Relaxed crystal structures

TlMgGaF6 (Imma), relaxed in r2SCAN:
{"group": "Imma", "cell": {"a": 7.236, "b": 7.143, "c": 10.182}, "sites": [["Mg", "4a", 0, 0, 0], ["Ga", "4c", 0.25, 0.25, 0.25], ["Tl", "4e", 0, 0.25, 0.663], ["F", "4e", 0, 0.25, 0.9239], ["F", "4e", 0, 0.25, 0.3139], ["F", "16j", 0.1964, 0.0611, 0.1288]]}

MgGaNOF6 (Ima2), relaxed in r2SCAN:
{"group": "Ima2", "cell": {"a": 7.251, "b": 10.155, "c": 7.265}, "sites": [["Mg", "4a", 0, 0, 0], ["Ga", "4b", 0.25, 0.2519, 0.2497], ["F", "4b", 0.25, 0.919, 0.0026], ["F", "4b", 0.25, 0.3127, -0.0019], ["F", "8c", 0.062, 0.1316, 0.1894], ["F", "8c", 0.0658, 0.126, 0.8069], ["N", "4b", 0.25, 0.761, 0.1746], ["O", "4b", 0.25, 0.6744, 1.0882]]}

AgMg2Ga2NOF12 (Cm), relaxed in r2SCAN:
{"group": "Cm", "cell": {"a": 12.435, "b": 7.216, "c": 7.256, "beta": 125.12}, "sites": [["Ag", "2a", 0, 0, 0], ["Mg", "4b", 0.2419, 0.2538, 0.9672], ["Ga", "2a", 0.488, 0, 0.4623], ["Ga", "2a", 0.4899, 0, 0.9655], ["N", "2a", 0.028, 0, 0.5345], ["O", "2a", 0.9315, 0, 0.5011], ["F", "2a", 0.1581, 0, 0.8885], ["F", "2a", 0.4299, 0, 0.6566], ["F", "2a", 0.5512, 0, 0.2758], ["F", "2a", 0.821, 0, 0.0374], ["F", "4b", 0.1092, 0.3115, 0.6435], ["F", "4b", 0.1113, 0.3109, 0.0314], ["F", "4b", 0.3659, 0.1836, 0.2835], ["F", "4b", 0.3688, 0.1878, 0.8994]]}

Rb3Mg4Ga4NOF24 (Cm), relaxed in r2SCAN:
{"group": "Cm", "cell": {"a": 12.468, "b": 7.224, "c": 12.555, "beta": 109.14}, "sites": [["Rb", "2a", 0, 0, 0], ["Rb", "2a", 0.0685, 0, 0.3086], ["Rb", "2a", 0.4435, 0, 0.4065], ["Mg", "2a", 0.5282, 0, 0.1526], ["Mg", "2a", 0.7751, 0, 0.3989], ["Mg", "4b", 0.2765, 0.2476, 0.1558], ["Ga", "2a", 0.0263, 0, 0.6528], ["Ga", "2a", 0.2784, 0, 0.9029], ["Ga", "4b", 0.2773, 0.251, 0.6525], ["N", "2a", 0.7044, 0, 0.9339], ["O", "2a", 0.6154, 0, 0.9264], ["F", "2a", 0.1189, 0, 0.8051], ["F", "2a", 0.2369, 0, 0.1872], ["F", "2a", 0.3112, 0, 0.6253], ["F", "2a", 0.4284, 0, 0.9846], ["F", "2a", 0.6163, 0, 0.3151], ["F", "2a", 0.7464, 0, 0.6878], ["F", "2a", 0.8031, 0, 0.0983], ["F", "2a", 0.9407, 0, 0.504], ["F", "4b", 0.117, 0.309, 0.1104], ["F", "4b", 0.1207, 0.1896, 0.6236], ["F", "4b", 0.2381, 0.1853, 0.9842], ["F", "4b", 0.2465, 0.3039, 0.5034], ["F", "4b", 0.3056, 0.1908, 0.8053], ["F", "4b", 0.3173, 0.3091, 0.3147], ["F", "4b", 0.4351, 0.1991, 0.1813], ["F", "4b", 0.4347, 0.3134, 0.6895]]}

K2AgMg4Ga4NOF24 (Pm), relaxed in r2SCAN:
{"group": "Pm", "cell": {"a": 7.283, "b": 7.211, "c": 10.135, "beta": 90.29}, "sites": [["Mg", "2c", 0, 0.2528, 0], ["Mg", "2c", 0.4938, 0.2485, 0.5011], ["Ga", "1a", 0.245, 0, 0.2492], ["Ga", "1a", 0.7452, 0, 0.2502], ["Ga", "1b", 0.2451, 0.5, 0.7478], ["Ga", "1b", 0.7442, 0.5, 0.7498], ["F", "1a", -0.0038, 0, 0.9157], ["F", "1a", 0.4861, 0, 0.5737], ["F", "1b", 0.0017, 0.5, 0.0849], ["F", "1b", 0.4782, 0.5, 0.4226], ["F", "1a", -0.0055, 0, 0.3096], ["F", "1a", 0.4942, 0, 0.186], ["F", "1b", -0.0074, 0.5, 0.6897], ["F", "1b", 0.4938, 0.5, 0.8141], ["F", "2c", 0.1916, 0.1876, 0.1273], ["F", "2c", 0.8018, 0.1806, 0.1221], ["F", "2c", 0.1878, 0.3116, 0.8693], ["F", "2c", 0.8, 0.3168, 0.8765], ["F", "2c", 0.6841, 0.3104, 0.6327], ["F", "2c", 0.2985, 0.3123, 0.6283], ["F", "2c", 0.6839, 0.1904, 0.3665], ["F", "2c", 0.2968, 0.1898, 0.3696], ["N", "1a", 0.1605, 0, 0.745], ["O", "1a", 0.0652, 0, 0.6633], ["K", "1a", 0.6145, 0, 0.8204], ["K", "1b", 0.6708, 0.5, 0.2035], ["Ag", "1b", 0.2083, 0.5, 0.2737]]}

K3Mg4Ga4(NO)F24·H2O (P1), relaxed in r2SCAN:
{"group": "P1", "cell": {"a": 7.328, "b": 7.283, "c": 10.195, "alpha": 90, "beta": 89.68, "gamma": 89.96}, "sites": [["Mg", "1a", 0, 0.25, 0], ["Mg", "1a", 0.0046, 0.7432, 0.0025], ["Mg", "1a", 0.5015, 0.245, 0.5052], ["Mg", "1a", 0.5033, 0.7525, 0.5068], ["Ga", "1a", 0.2544, -0.0034, 0.2517], ["Ga", "1a", 0.7532, -0.0021, 0.2536], ["Ga", "1a", 0.2458, 0.498, 0.7467], ["Ga", "1a", 0.7494, 0.498, 0.7526], ["F", "1a", 0, -0.0037, 0.9171], ["F", "1a", 0.4927, -0.0009, 0.5816], ["F", "1a", 0.0008, 0.4956, 0.0751], ["F", "1a", 0.4993, 0.4993, 0.4383], ["F", "1a", 0.0037, -0.0003, 0.3128], ["F", "1a", 0.5037, -0.0017, 0.1882], ["F", "1a", -0.0037, 0.4978, 0.6899], ["F", "1a", 0.4948, 0.5002, 0.8145], ["F", "1a", 0.1949, 0.1771, 0.1253], ["F", "1a", 0.1925, 0.8132, 0.1312], ["F", "1a", 0.8121, 0.1766, 0.1276], ["F", "1a", 0.8115, 0.8168, 0.1283], ["F", "1a", 0.1911, 0.3099, 0.869], ["F", "1a", 0.1903, 0.6847, 0.8686], ["F", "1a", 0.8031, 0.3126, 0.8756], ["F", "1a", 0.8042, 0.6788, 0.8787], ["F", "1a", 0.6884, 0.3102, 0.6373], ["F", "1a", 0.6903, 0.6896, 0.6392], ["F", "1a", 0.3014, 0.3121, 0.6287], ["F", "1a", 0.3021, 0.6846, 0.6292], ["F", "1a", 0.6941, 0.1831, 0.3733], ["F", "1a", 0.695, 0.8134, 0.374], ["F", "1a", 0.3119, 0.1834, 0.3705], ["F", "1a", 0.3123, 0.8173, 0.3754], ["N", "1a", 0.1715, -0.0046, 0.7524], ["O", "1a", 0.0822, -0.0038, 0.6686], ["K", "1a", 0.6316, -0.0049, 0.8195], ["K", "1a", 0.7197, 0.4982, 0.2389], ["K", "1a", 0.2064, 0.5039, 0.2867], ["O", "1a", 0.4469, 0.4459, 0.0841], ["H", "1a", 0.3848, 0.3297, 0.0737], ["H", "1a", 0.4615, 0.4916, -0.0044]]}

K2NaMg4Ga4NH2O2F24 (P1), relaxed in r2SCAN:
{"group": "P1", "cell": {"a": 7.33, "b": 7.26, "c": 10.216, "alpha": 90.02, "beta": 90.25, "gamma": 89.97}, "sites": [["Mg", "1a", 0, 0.25, 0], ["Mg", "1a", 0.0037, 0.745, 0.002], ["Mg", "1a", 0.5066, 0.2462, 0.504], ["Mg", "1a", 0.5083, 0.7526, 0.5056], ["Ga", "1a", 0.2568, -0.0023, 0.2513], ["Ga", "1a", 0.7562, -0.0013, 0.2529], ["Ga", "1a", 0.2514, 0.4985, 0.7465], ["Ga", "1a", 0.7541, 0.499, 0.752], ["F", "1a", -0.0018, -0.0028, 0.9146], ["F", "1a", 0.5152, -0.0001, 0.5846], ["F", "1a", 0.0003, 0.4968, 0.0721], ["F", "1a", 0.5049, 0.4999, 0.4375], ["F", "1a", 0.0076, 0.0002, 0.3125], ["F", "1a", 0.5056, 0, 0.1902], ["F", "1a", 0.0017, 0.4982, 0.6907], ["F", "1a", 0.5013, 0.5005, 0.8122], ["F", "1a", 0.1965, 0.1786, 0.1253], ["F", "1a", 0.1939, 0.8141, 0.1305], ["F", "1a", 0.8155, 0.1791, 0.1289], ["F", "1a", 0.8146, 0.8162, 0.1295], ["F", "1a", 0.1951, 0.311, 0.8699], ["F", "1a", 0.1948, 0.6847, 0.8698], ["F", "1a", 0.8066, 0.3069, 0.8704], ["F", "1a", 0.8077, 0.6852, 0.8738], ["F", "1a", 0.698, 0.3093, 0.6348], ["F", "1a", 0.6997, 0.692, 0.6368], ["F", "1a", 0.3094, 0.3132, 0.6285], ["F", "1a", 0.3097, 0.6839, 0.6286], ["F", "1a", 0.6987, 0.1838, 0.3736], ["F", "1a", 0.6993, 0.8144, 0.3741], ["F", "1a", 0.3157, 0.1834, 0.3718], ["F", "1a", 0.3166, 0.8184, 0.3757], ["N", "1a", 0.2263, -0.0033, 0.7954], ["O", "1a", 0.177, -0.0028, 0.6957], ["Na", "1a", 0.7294, 0.0014, 0.7494], ["K", "1a", 0.7274, 0.499, 0.2412], ["K", "1a", 0.2145, 0.5036, 0.281], ["O", "1a", 0.4545, 0.4489, 0.0827], ["H", "1a", 0.4031, 0.3284, 0.0669], ["H", "1a", 0.4698, 0.5006, -0.0037]]}

CsK2Mg4Ga4(NO)F24·H2O (P1), relaxed in r2SCAN:
{"group": "P1", "cell": {"a": 7.329, "b": 7.29, "c": 10.2, "alpha": 89.99, "beta": 89.62, "gamma": 89.98}, "sites": [["Mg", "1a", 0, 0.25, 0], ["Mg", "1a", 0.0046, 0.7417, 0.0044], ["Mg", "1a", 0.5025, 0.2448, 0.508], ["Mg", "1a", 0.5049, 0.7533, 0.5097], ["Ga", "1a", 0.2547, -0.0032, 0.2544], ["Ga", "1a", 0.7544, -0.0024, 0.2558], ["Ga", "1a", 0.2476, 0.4968, 0.7489], ["Ga", "1a", 0.752, 0.4982, 0.7528], ["F", "1a", 0.0039, -0.0049, 0.92], ["F", "1a", 0.4947, -0.0007, 0.5783], ["F", "1a", 0.0018, 0.4948, 0.0788], ["F", "1a", 0.4974, 0.4997, 0.4403], ["F", "1a", 0.0044, -0.0003, 0.3147], ["F", "1a", 0.5043, -0.0031, 0.1895], ["F", "1a", -0.0001, 0.5002, 0.6909], ["F", "1a", 0.4968, 0.5016, 0.8165], ["F", "1a", 0.1965, 0.1761, 0.1258], ["F", "1a", 0.1943, 0.8146, 0.1321], ["F", "1a", 0.8122, 0.1747, 0.1281], ["F", "1a", 0.811, 0.8164, 0.1298], ["F", "1a", 0.1952, 0.3135, 0.8741], ["F", "1a", 0.1925, 0.685, 0.8713], ["F", "1a", 0.8064, 0.3149, 0.8763], ["F", "1a", 0.8085, 0.6771, 0.8796], ["F", "1a", 0.6913, 0.314, 0.636], ["F", "1a", 0.6939, 0.6879, 0.6386], ["F", "1a", 0.3019, 0.3109, 0.6316], ["F", "1a", 0.3024, 0.6864, 0.6325], ["F", "1a", 0.6947, 0.1838, 0.3735], ["F", "1a", 0.6965, 0.8123, 0.3748], ["F", "1a", 0.3128, 0.1848, 0.3707], ["F", "1a", 0.3125, 0.817, 0.3768], ["N", "1a", 0.1194, -0.0281, 0.7352], ["O", "1a", 0.0091, -0.0373, 0.6659], ["Cs", "1a", 0.5372, -0.0053, 0.8766], ["K", "1a", 0.7183, 0.4971, 0.2408], ["K", "1a", 0.2042, 0.5049, 0.2919], ["O", "1a", 0.4469, 0.4449, 0.0856], ["H", "1a", 0.3714, 0.3364, 0.0789], ["H", "1a", 0.4613, 0.4866, -0.0039]]}

Rb3K4Mg8Ga8(NO)F48·H2O (P1), relaxed in r2SCAN:
{"group": "P1", "cell": {"a": 10.292, "b": 10.275, "c": 10.172, "alpha": 90, "beta": 89.79, "gamma": 90.36}, "sites": [["Mg", "1a", 0.125, 0.125, 0], ["Mg", "1a", 0.6332, 0.6282, 0.0055], ["Mg", "1a", 0.3763, 0.3719, 0.0074], ["Mg", "1a", 0.8848, 0.8729, 0.006], ["Mg", "1a", 0.3784, 0.8761, 0.508], ["Mg", "1a", 0.6323, 0.1268, 0.5106], ["Mg", "1a", 0.1369, 0.6314, 0.5104], ["Mg", "1a", 0.1298, 0.8736, 0.2561], ["Ga", "1a", 0.8816, 0.3768, 0.5071], ["Ga", "1a", 0.6286, 0.3779, 0.2556], ["Ga", "1a", 0.3784, 0.6267, 0.2575], ["Ga", "1a", 0.8809, 0.1265, 0.2547], ["Ga", "1a", 0.3804, 0.1316, 0.7515], ["Ga", "1a", 0.8791, 0.6261, 0.7571], ["Ga", "1a", 0.6309, 0.8753, 0.7551], ["Ga", "1a", 0.1313, 0.3797, 0.7564], ["F", "1a", -0.0023, 0.0053, 0.927], ["F", "1a", 0.5054, 0.4992, 0.9293], ["F", "1a", 0.251, 0.7593, 0.5895], ["F", "1a", 0.7644, 0.2563, 0.5748], ["F", "1a", 0.2426, 0.2578, 0.0775], ["F", "1a", 0.7518, 0.7533, 0.0802], ["F", "1a", 0.5049, 0.0066, 0.4401], ["F", "1a", 0.9969, 0.5003, 0.4361], ["F", "1a", 1.0031, 0.0128, 0.3212], ["F", "1a", 0.5075, 0.5025, 0.32], ["F", "1a", 0.2578, 0.7442, 0.1876], ["F", "1a", 0.7558, 0.2548, 0.1938], ["F", "1a", 0.2547, 0.2567, 0.6922], ["F", "1a", 0.7555, 0.7488, 0.692], ["F", "1a", 0.5061, 0.0069, 0.818], ["F", "1a", -0.0019, 0.4961, 0.8177], ["F", "1a", 0.1904, -0.0012, 0.1242], ["F", "1a", 0.8142, 0.0111, 0.1293], ["F", "1a", 0.9927, 0.1989, 0.1279], ["F", "1a", -0.0009, 0.8039, 0.1383], ["F", "1a", 0.6995, 0.4992, 0.1383], ["F", "1a", 0.3192, 0.5034, 0.1331], ["F", "1a", 0.5013, 0.684, 0.1321], ["F", "1a", 0.5091, 0.3141, 0.1343], ["F", "1a", 0.4453, 0.2523, 0.8747], ["F", "1a", 0.0614, 0.2577, 0.8721], ["F", "1a", 0.247, 0.4457, 0.882], ["F", "1a", 0.2608, 0.0655, 0.874], ["F", "1a", 0.9463, 0.7419, 0.8786], ["F", "1a", 0.5621, 0.7542, 0.8763], ["F", "1a", 0.7465, 0.9351, 0.8822], ["F", "1a", 0.7528, 0.5566, 0.8704], ["F", "1a", 0.7009, 1.0018, 0.6406], ["F", "1a", 0.3157, 0.0138, 0.6313], ["F", "1a", 0.5059, 0.2001, 0.6367], ["F", "1a", 0.511, 0.817, 0.6345], ["F", "1a", 0.1914, 0.4986, 0.6355], ["F", "1a", 0.8149, 0.5011, 0.6287], ["F", "1a", 0.9962, 0.6866, 0.633], ["F", "1a", 0.0077, 0.3138, 0.6268], ["F", "1a", 0.4446, 0.7465, 0.3781], ["F", "1a", 0.0615, 0.7557, 0.3907], ["F", "1a", 0.2516, 0.9431, 0.3841], ["F", "1a", 0.2538, 0.5588, 0.3742], ["F", "1a", 0.9439, 0.2591, 0.3759], ["F", "1a", 0.5713, 0.2593, 0.381], ["F", "1a", 0.7561, 0.4414, 0.3822], ["F", "1a", 0.7602, 0.0655, 0.3782], ["N", "1a", 0.5598, 0.4386, 0.7517], ["O", "1a", 0.5042, 0.4933, 0.6807], ["Rb", "1a", 0.7822, 0.2062, 0.8931], ["Rb", "1a", 0.0388, 0.967, 0.6048], ["Rb", "1a", 0.2704, 0.7584, 0.8928], ["K", "1a", 0.6038, 0.9008, 0.2334], ["K", "1a", 0.3426, 0.1624, 0.3011], ["K", "1a", 0.8401, 0.682, 0.3125], ["K", "1a", 0.0803, 0.4384, 0.1813], ["O", "1a", 0.4411, 0.0134, 0.0892], ["H", "1a", 0.347, 1.0005, 0.0885], ["H", "1a", 0.4653, 0.0286, 0.9988]]}

Rb2K4NaMg8Ga8NH2O2F48 (P1), relaxed in r2SCAN:
{"group": "P1", "cell": {"a": 10.296, "b": 10.251, "c": 10.164, "alpha": 89.66, "beta": 89.85, "gamma": 90.17}, "sites": [["Mg", "1a", 0.125, 0.125, 0], ["Mg", "1a", 0.6406, 0.6243, 0.0057], ["Mg", "1a", 0.3833, 0.3692, 0.0089], ["Mg", "1a", 0.8873, 0.8736, 0.007], ["Mg", "1a", 0.384, 0.8763, 0.5038], ["Mg", "1a", 0.6372, 0.1284, 0.5135], ["Mg", "1a", 0.1416, 0.6291, 0.5075], ["Mg", "1a", 0.1321, 0.8748, 0.2569], ["Ga", "1a", 0.8877, 0.3758, 0.5079], ["Ga", "1a", 0.6325, 0.3779, 0.2598], ["Ga", "1a", 0.3815, 0.6289, 0.2528], ["Ga", "1a", 0.8861, 0.1291, 0.2556], ["Ga", "1a", 0.3855, 0.1229, 0.7569], ["Ga", "1a", 0.8864, 0.6241, 0.7587], ["Ga", "1a", 0.6349, 0.8702, 0.7522], ["Ga", "1a", 0.1397, 0.3776, 0.7532], ["F", "1a", -0.0058, 0.0104, 0.9262], ["F", "1a", 0.5147, 0.492, 0.9285], ["F", "1a", 0.2598, 0.7555, 0.5791], ["F", "1a", 0.7723, 0.2537, 0.5772], ["F", "1a", 0.2482, 0.2546, 0.0765], ["F", "1a", 0.7534, 0.7535, 0.0824], ["F", "1a", 0.5092, 0.0103, 0.442], ["F", "1a", 1.0011, 0.5006, 0.4389], ["F", "1a", 1.0078, 0.0139, 0.3217], ["F", "1a", 0.5125, 0.5074, 0.3163], ["F", "1a", 0.2655, 0.7513, 0.1785], ["F", "1a", 0.7574, 0.2553, 0.1964], ["F", "1a", 0.2639, 0.2527, 0.696], ["F", "1a", 0.7594, 0.744, 0.692], ["F", "1a", 0.5013, -0.0126, 0.8195], ["F", "1a", 0.0113, 0.4976, 0.8209], ["F", "1a", 0.192, -0.0003, 0.1239], ["F", "1a", 0.8191, 0.0129, 0.1305], ["F", "1a", 0.9956, 0.2038, 0.1276], ["F", "1a", 0.0012, 0.803, 0.14], ["F", "1a", 0.7031, 0.4991, 0.1408], ["F", "1a", 0.3235, 0.5042, 0.1302], ["F", "1a", 0.5009, 0.6909, 0.1217], ["F", "1a", 0.5119, 0.3124, 0.1399], ["F", "1a", 0.45, 0.2307, 0.8926], ["F", "1a", 0.0665, 0.2613, 0.8744], ["F", "1a", 0.2573, 0.4395, 0.8793], ["F", "1a", 0.2599, 0.0561, 0.8742], ["F", "1a", 0.9471, 0.7434, 0.8788], ["F", "1a", 0.5629, 0.7462, 0.8732], ["F", "1a", 0.7449, 0.9306, 0.8836], ["F", "1a", 0.7655, 0.5542, 0.8773], ["F", "1a", 0.7046, 1.0001, 0.6425], ["F", "1a", 0.3215, 0.0136, 0.6284], ["F", "1a", 0.5146, 0.1939, 0.6487], ["F", "1a", 0.5204, 0.81, 0.6267], ["F", "1a", 0.2021, 0.4935, 0.6303], ["F", "1a", 0.8237, 0.4969, 0.6342], ["F", "1a", 1.0025, 0.6834, 0.6333], ["F", "1a", 0.0159, 0.3117, 0.628], ["F", "1a", 0.4511, 0.7508, 0.3691], ["F", "1a", 0.0663, 0.7566, 0.3906], ["F", "1a", 0.2585, 0.9461, 0.379], ["F", "1a", 0.2609, 0.5626, 0.3715], ["F", "1a", 0.9479, 0.2579, 0.3786], ["F", "1a", 0.5716, 0.2639, 0.3884], ["F", "1a", 0.7587, 0.4416, 0.3861], ["F", "1a", 0.7634, 0.0678, 0.3787], ["N", "1a", 0.5193, 0.4927, 0.7327], ["O", "1a", 0.4497, 0.5631, 0.6973], ["Rb", "1a", 0.778, 0.2062, 0.8777], ["Rb", "1a", 0.0519, 0.9551, 0.626], ["Na", "1a", 0.3746, 0.8408, 0.9806], ["K", "1a", 0.611, 0.9085, 0.2364], ["K", "1a", 0.3271, 0.1846, 0.3323], ["K", "1a", 0.8461, 0.6802, 0.3158], ["K", "1a", 0.0734, 0.465, 0.0909], ["O", "1a", 0.4377, 0.0283, 0.1028], ["H", "1a", 0.3428, 1.0288, 0.1149], ["H", "1a", 0.4552, 0.0992, 1.0422]]}

Rb4KBaMg8Ga8(NO)F48·2H2O (P1), relaxed in r2SCAN:
{"group": "P1", "cell": {"a": 10.289, "b": 10.294, "c": 10.175, "alpha": 90.11, "beta": 89.94, "gamma": 90.24}, "sites": [["Mg", "1a", 0.125, 0.125, 0], ["Mg", "1a", 0.6256, 0.638, 0.0034], ["Mg", "1a", 0.3768, 0.38, 0.0034], ["Mg", "1a", 0.8761, 0.8835, 0.0003], ["Mg", "1a", 0.3763, 0.8806, 0.5095], ["Mg", "1a", 0.6275, 0.132, 0.5109], ["Mg", "1a", 0.1282, 0.6355, 0.5167], ["Mg", "1a", 0.8723, 0.3784, 0.5167], ["Ga", "1a", 0.1252, 0.8765, 0.2565], ["Ga", "1a", 0.6296, 0.3817, 0.2562], ["Ga", "1a", 0.3813, 0.6333, 0.2601], ["Ga", "1a", 0.8736, 0.1258, 0.259], ["Ga", "1a", 0.3764, 0.1335, 0.7536], ["Ga", "1a", 0.8734, 0.6324, 0.7561], ["Ga", "1a", 0.6245, 0.8831, 0.755], ["Ga", "1a", 0.1239, 0.3834, 0.7604], ["F", "1a", -0.0019, 0.0087, 0.9231], ["F", "1a", 0.4995, 0.5075, 0.9223], ["F", "1a", 0.2449, 0.7656, 0.5836], ["F", "1a", 0.7486, 0.257, 0.5865], ["F", "1a", 0.2483, 0.2565, 0.0802], ["F", "1a", 0.7476, 0.7624, 0.0787], ["F", "1a", 0.5036, 0.005, 0.4413], ["F", "1a", 0.0039, 0.5028, 0.448], ["F", "1a", 0.0005, 0.0026, 0.3229], ["F", "1a", 0.5068, 0.508, 0.3203], ["F", "1a", 0.2474, 0.7485, 0.1932], ["F", "1a", 0.7589, 0.2595, 0.1913], ["F", "1a", 0.2482, 0.2579, 0.7007], ["F", "1a", 0.7491, 0.7576, 0.6921], ["F", "1a", 0.5014, 0.0103, 0.8151], ["F", "1a", -0.0061, 0.5054, 0.8154], ["F", "1a", 0.1863, 0.9963, 0.1316], ["F", "1a", 0.8207, 0.0164, 0.1269], ["F", "1a", 1.0005, 0.1922, 0.1386], ["F", "1a", 0.0053, 0.8175, 0.1305], ["F", "1a", 0.6886, 0.5024, 0.1292], ["F", "1a", 0.3148, 0.5051, 0.1397], ["F", "1a", 0.4887, 0.6849, 0.1252], ["F", "1a", 0.51, 0.3209, 0.1304], ["F", "1a", 0.4438, 0.2563, 0.8748], ["F", "1a", 0.0584, 0.2654, 0.8861], ["F", "1a", 0.2402, 0.449, 0.8877], ["F", "1a", 0.2595, 0.0661, 0.8783], ["F", "1a", 0.9393, 0.7496, 0.8786], ["F", "1a", 0.5578, 0.7642, 0.8777], ["F", "1a", 0.7434, 0.9468, 0.8782], ["F", "1a", 0.7483, 0.5662, 0.8736], ["F", "1a", 0.6958, 1.0011, 0.6353], ["F", "1a", 0.3078, 0.0152, 0.6327], ["F", "1a", 0.4951, 0.2015, 0.6338], ["F", "1a", 0.5048, 0.8164, 0.636], ["F", "1a", 0.1897, 0.5054, 0.6429], ["F", "1a", 0.8041, 0.5174, 0.6304], ["F", "1a", 0.9882, 0.7024, 0.6311], ["F", "1a", 0.0049, 0.3115, 0.64], ["F", "1a", 0.444, 0.7505, 0.3808], ["F", "1a", 0.0582, 0.7577, 0.3781], ["F", "1a", 0.2455, 0.9424, 0.3767], ["F", "1a", 0.2544, 0.5671, 0.3783], ["F", "1a", 0.942, 0.2502, 0.3796], ["F", "1a", 0.5678, 0.2586, 0.3741], ["F", "1a", 0.753, 0.4453, 0.375], ["F", "1a", 0.759, 0.0631, 0.3826], ["N", "1a", 0.5658, 0.4367, 0.7481], ["O", "1a", 0.5128, 0.4868, 0.672], ["Rb", "1a", 0.7689, 0.2195, 0.8904], ["Rb", "1a", 0.0234, 1.0058, 0.6303], ["Rb", "1a", 0.2757, 0.7622, 0.8751], ["Rb", "1a", 0.765, 0.7252, 0.3946], ["K", "1a", 0.391, 0.1153, 0.2396], ["Ba", "1a", 0.0993, 0.4075, 0.2358], ["O", "1a", 0.5579, 0.9501, 0.1755], ["H", "1a", 0.5752, 0.9427, 0.2685], ["H", "1a", 0.6212, 0.8959, 0.1322], ["O", "1a", 0.941, 0.5646, 0.1305], ["H", "1a", 0.9558, 0.6569, 0.1172], ["H", "1a", 0.8486, 0.549, 0.1188]]}

CsRb3KBaMg8Ga8(NO)F48·2H2O (P1), relaxed in r2SCAN:
{"group": "P1", "cell": {"a": 10.282, "b": 10.275, "c": 10.222, "alpha": 89.92, "beta": 90.1, "gamma": 90.33}, "sites": [["Mg", "1a", 0.125, 0.125, 0], ["Mg", "1a", 0.6266, 0.635, 0], ["Mg", "1a", 0.376, 0.3786, 0.0035], ["Mg", "1a", 0.8759, 0.8814, -0.0031], ["Mg", "1a", 0.3729, 0.8826, 0.5102], ["Mg", "1a", 0.6247, 0.1333, 0.5117], ["Mg", "1a", 0.1263, 0.6344, 0.5139], ["Mg", "1a", 0.8719, 0.3786, 0.5146], ["Ga", "1a", 0.1235, 0.8765, 0.255], ["Ga", "1a", 0.6288, 0.3827, 0.2561], ["Ga", "1a", 0.3793, 0.6344, 0.2582], ["Ga", "1a", 0.8706, 0.1259, 0.2573], ["Ga", "1a", 0.375, 0.1334, 0.7541], ["Ga", "1a", 0.8729, 0.6316, 0.7534], ["Ga", "1a", 0.6224, 0.8822, 0.7543], ["Ga", "1a", 0.1238, 0.3835, 0.7593], ["F", "1a", 0.9953, 0.0107, 0.9242], ["F", "1a", 0.4985, 0.5069, 0.9235], ["F", "1a", 0.2424, 0.7652, 0.5817], ["F", "1a", 0.7492, 0.256, 0.5854], ["F", "1a", 0.2472, 0.2566, 0.0816], ["F", "1a", 0.7522, 0.7561, 0.0703], ["F", "1a", 0.4983, 0.0087, 0.448], ["F", "1a", 0.0067, 0.4985, 0.4471], ["F", "1a", -0.0057, -0.0006, 0.32], ["F", "1a", 0.5072, 0.5125, 0.3178], ["F", "1a", 0.2485, 0.7514, 0.19], ["F", "1a", 0.7547, 0.2572, 0.1893], ["F", "1a", 0.248, 0.2588, 0.7], ["F", "1a", 0.7471, 0.7565, 0.6938], ["F", "1a", 0.4998, 0.009, 0.8116], ["F", "1a", 0.9947, 0.5058, 0.8141], ["F", "1a", 0.185, 0.9986, 0.1334], ["F", "1a", 0.8123, 0.0121, 0.1279], ["F", "1a", -0.004, 0.1903, 0.136], ["F", "1a", 0.0052, 0.8175, 0.1278], ["F", "1a", 0.6877, 0.5014, 0.1276], ["F", "1a", 0.3153, 0.5088, 0.1363], ["F", "1a", 0.4925, 0.6921, 0.1269], ["F", "1a", 0.5067, 0.3214, 0.1333], ["F", "1a", 0.4424, 0.2552, 0.876], ["F", "1a", 0.0591, 0.2658, 0.8858], ["F", "1a", 0.2406, 0.449, 0.8865], ["F", "1a", 0.2578, 0.0661, 0.8782], ["F", "1a", 0.9412, 0.7504, 0.8734], ["F", "1a", 0.5553, 0.7624, 0.8765], ["F", "1a", 0.7422, 0.9473, 0.8765], ["F", "1a", 0.7478, 0.5628, 0.8702], ["F", "1a", 0.695, -0.0006, 0.6336], ["F", "1a", 0.304, 0.0154, 0.6343], ["F", "1a", 0.495, 0.204, 0.6367], ["F", "1a", 0.503, 0.8145, 0.6347], ["F", "1a", 0.1899, 0.507, 0.6431], ["F", "1a", 0.8042, 0.5148, 0.6301], ["F", "1a", 0.9877, 0.7016, 0.6288], ["F", "1a", 0.0036, 0.3109, 0.6405], ["F", "1a", 0.4371, 0.7548, 0.3777], ["F", "1a", 0.0591, 0.7549, 0.374], ["F", "1a", 0.2406, 0.944, 0.3775], ["F", "1a", 0.2538, 0.5661, 0.3756], ["F", "1a", 0.9414, 0.2491, 0.3773], ["F", "1a", 0.5658, 0.2621, 0.3759], ["F", "1a", 0.7541, 0.4444, 0.3722], ["F", "1a", 0.7546, 0.0666, 0.3805], ["N", "1a", 0.5649, 0.4366, 0.7476], ["O", "1a", 0.5128, 0.4888, 0.6725], ["Rb", "1a", 0.7757, 0.2233, 0.8774], ["Rb", "1a", 0.0216, 0.0022, 0.6287], ["Rb", "1a", 0.2678, 0.7507, 0.8628], ["Cs", "1a", 0.7374, 0.7602, 0.3793], ["K", "1a", 0.396, 0.1103, 0.2434], ["Ba", "1a", 0.0992, 0.4058, 0.2349], ["O", "1a", 0.5463, 0.9589, 0.1233], ["H", "1a", 0.6386, 0.9696, 0.1102], ["H", "1a", 0.5298, 0.8675, 0.1091], ["O", "1a", 0.9435, 0.5609, 0.1218], ["H", "1a", 0.957, 0.6541, 0.1136], ["H", "1a", 0.8502, 0.5468, 0.1163]]}
